Relaxed structures from a DFT study of the aqueous equilibrium [Cu(H2O)4]⁺ + C3H6NO2⁻ ⇌ [Cu(C3H6NO2)(H2O)] + 3 H2O; ligand, in any protonation state: β-alaninate

They can include metastable forms and fragments. Learned potentials proposed many of the starting structures.

A dissolved species (3 C, 1 Cu, 12 H, 1 N and 5 O atoms, singlet), relaxed in B3LYP-D4 in a continuum of water:
22
pbc="F F F"
Cu -0.421 -1.193 -0.219
N 1.23 -0.432 -1.055
C 1.344 1.024 -1.33
C 1.342 1.859 -0.053
C -0.003 1.911 0.675
O -1.024 2.236 0.001
O -0.031 1.637 1.911
H 2.03 -0.717 -0.482
H 1.351 -0.933 -1.939
H 0.508 1.316 -1.981
H 2.279 1.222 -1.88
H 1.597 2.896 -0.33
H 2.124 1.503 0.634
O -0.639 -1.024 2.055
O -1.417 -3.088 -0.22
O -2.346 -0.063 -0.51
H -0.409 -0.069 2.155
H 0.075 -1.502 2.503
H -1.731 -3.324 0.668
H -0.859 -3.834 -0.491
H -2.98 -0.273 0.192
H -2.02 0.848 -0.302

A dissolved species (3 C, 1 Cu, 8 H, 1 N and 3 O atoms, singlet), relaxed in B3LYP-D4 in a continuum of water:
16
pbc="F F F"
Cu 0.072 0.821 -1.312
N -1.421 -0.117 -0.461
C -0.958 -1.229 0.411
C -0.076 -0.748 1.555
C 1.331 -0.237 1.213
O 1.642 -0.034 -0.004
O 2.111 -0.034 2.178
H -2.056 -0.488 -1.173
H -1.989 0.532 0.093
H -1.831 -1.753 0.833
H -0.415 -1.947 -0.22
H -0.588 0.057 2.111
H 0.046 -1.571 2.277
O 1.225 1.89 -2.509
H 0.84 2.699 -2.884
H 2.067 2.161 -2.107

A dissolved species (3 C, 1 Cu, 10 H, 1 N and 4 O atoms, singlet), relaxed in B3LYP-D4 in a continuum of water:
19
pbc="F F F"
Cu 0.97 -0.527 0.996
N -0.961 -0.805 1.004
C -1.685 -0.899 -0.293
C -1.426 0.31 -1.182
C -0.016 0.379 -1.787
O 0.464 -0.665 -2.298
O 0.581 1.503 -1.761
H -1.364 -0.033 1.546
H -1.163 -1.646 1.551
H -2.766 -0.985 -0.097
H -1.362 -1.821 -0.795
H -2.127 0.263 -2.033
H -1.646 1.24 -0.637
O 1.281 1.833 0.837
O 2.931 -0.752 0.975
H 0.996 1.88 -0.11
H 3.425 -0.005 1.353
H 3.292 -1.548 1.397
H 0.577 2.278 1.332

A dissolved species (3 C, 1 Cu, 8 H, 1 N and 3 O atoms, singlet), relaxed in B3LYP-D4 in a continuum of water:
16
pbc="F F F"
Cu 2.328 -0.691 -1.56
N -1.685 -0.786 0.162
C -1.246 0.068 1.307
C -0.505 1.304 0.82
C 0.786 1.042 0.048
O 1.646 1.932 -0.036
O 0.876 -0.121 -0.508
H -0.848 -0.997 -0.413
H -2.37 -0.304 -0.435
H -0.607 -0.56 1.942
H -2.142 0.348 1.875
H -1.158 1.904 0.161
H -0.272 1.941 1.685
O 3.743 -1.261 -2.596
H 3.566 -2.152 -2.932
H -2.11 -1.667 0.48

A dissolved species with 12 outer waters (3 C, 1 Cu, 32 H, 1 N and 15 O atoms, singlet), relaxed in B3LYP-D4 in a continuum of water:
52
pbc="F F F"
Cu -1.364 0.331 -1.195
N -2.624 -0.785 -0.262
C -2.119 -2.058 0.312
C -1.174 -1.829 1.484
C 0.127 -1.097 1.179
O 0.656 -1.219 0.034
O 0.635 -0.408 2.111
H -3.352 -1.016 -0.953
H -3.094 -0.243 0.478
H -2.971 -2.661 0.666
H -1.624 -2.627 -0.485
H -1.688 -1.296 2.297
H -0.882 -2.813 1.893
O -0.226 1.441 -2.27
H 0.293 0.871 -2.906
H 0.466 1.913 -1.73
O 2.801 2.811 3.215
H 1.95 2.775 2.716
H 3.318 3.504 2.777
O 1.711 2.482 -0.756
H 2.287 1.666 -0.686
H 2.281 3.204 -1.062
O 0.34 -2.367 -2.354
H 0.388 -2.043 -1.415
H 0.741 -3.249 -2.361
O 0.507 2.349 1.708
H 0.521 1.376 1.856
H 0.945 2.465 0.831
O -4.359 -1.78 -2.525
H -3.507 -1.817 -3.025
H -4.878 -1.094 -2.971
O 3.294 0.194 2.34
H 3.259 1.12 2.674
H 2.34 -0.064 2.258
O -3.741 0.966 1.933
H -3.172 1.719 1.637
H -4.649 1.291 1.842
O 2.96 0.149 -0.454
H 2.126 -0.372 -0.314
H 3.317 0.217 0.459
O -2.084 2.993 1.082
H -2.101 3.028 0.114
H -1.149 2.761 1.31
O 4.624 -1.512 4.032
H 5.351 -1.881 3.51
H 4.158 -0.896 3.414
O 1.134 -0.228 -3.863
H 2.088 -0.071 -3.796
H 0.971 -1.065 -3.363
O -1.943 -1.929 -3.84
H -1.727 -1.108 -4.308
H -1.159 -2.102 -3.266

A dissolved species with 12 outer waters (3 C, 1 Cu, 36 H, 1 N and 17 O atoms, singlet), relaxed in B3LYP-D4 in a continuum of water:
58
pbc="F F F"
Cu 0.417 -0.116 -0.263
N 1.591 0.779 -1.626
C 1.623 2.251 -1.8
C 1.938 2.994 -0.504
C 0.771 3.138 0.469
O -0.355 3.478 -0.005
O 0.985 2.937 1.701
H 2.542 0.453 -1.433
H 1.339 0.367 -2.528
H 0.646 2.57 -2.188
H 2.379 2.517 -2.557
H 2.234 4.024 -0.766
H 2.797 2.536 0.009
O 1.655 0.284 1.722
O -0.218 -1.998 0.356
O -1.554 0.977 -0.099
H 1.489 1.233 1.914
H 1.351 -0.256 2.488
H -0.818 -1.945 1.142
H 0.578 -2.496 0.67
H -2.01 0.861 0.769
H -1.283 1.921 -0.122
O -1.201 2.846 3.326
H -0.378 2.845 2.769
H -1.734 3.548 2.891
O -2.613 0.76 2.417
H -3.55 0.966 2.555
H -2.098 1.515 2.826
O -1.299 -2.793 -2.034
H -0.93 -2.582 -1.142
H -0.536 -2.662 -2.649
O 0.942 -1.667 3.56
H 1.365 -2.297 2.94
H -0.016 -1.738 3.35
O 0.787 -2.201 -3.757
H 0.479 -1.283 -3.958
H 1.605 -2.085 -3.249
O 3.715 -1.069 0.605
H 3.064 -0.448 1.018
H 4.528 -0.968 1.122
O -0.264 0.305 -4.146
H -0.601 0.465 -5.04
H -1.069 0.189 -3.576
O -1.681 -1.753 2.623
H -2.098 -0.853 2.623
H -2.375 -2.379 2.876
O -2.302 -5.348 -2.07
H -1.548 -5.946 -1.963
H -1.906 -4.442 -2.059
O -2.348 -0.222 -2.464
H -2.084 -1.157 -2.305
H -2.134 0.237 -1.618
O 2.054 -3.102 1.368
H 2.37 -4.004 1.208
H 2.772 -2.492 1.062
O -2.283 4.67 1.498
H -3.133 4.404 1.117
H -1.597 4.232 0.928
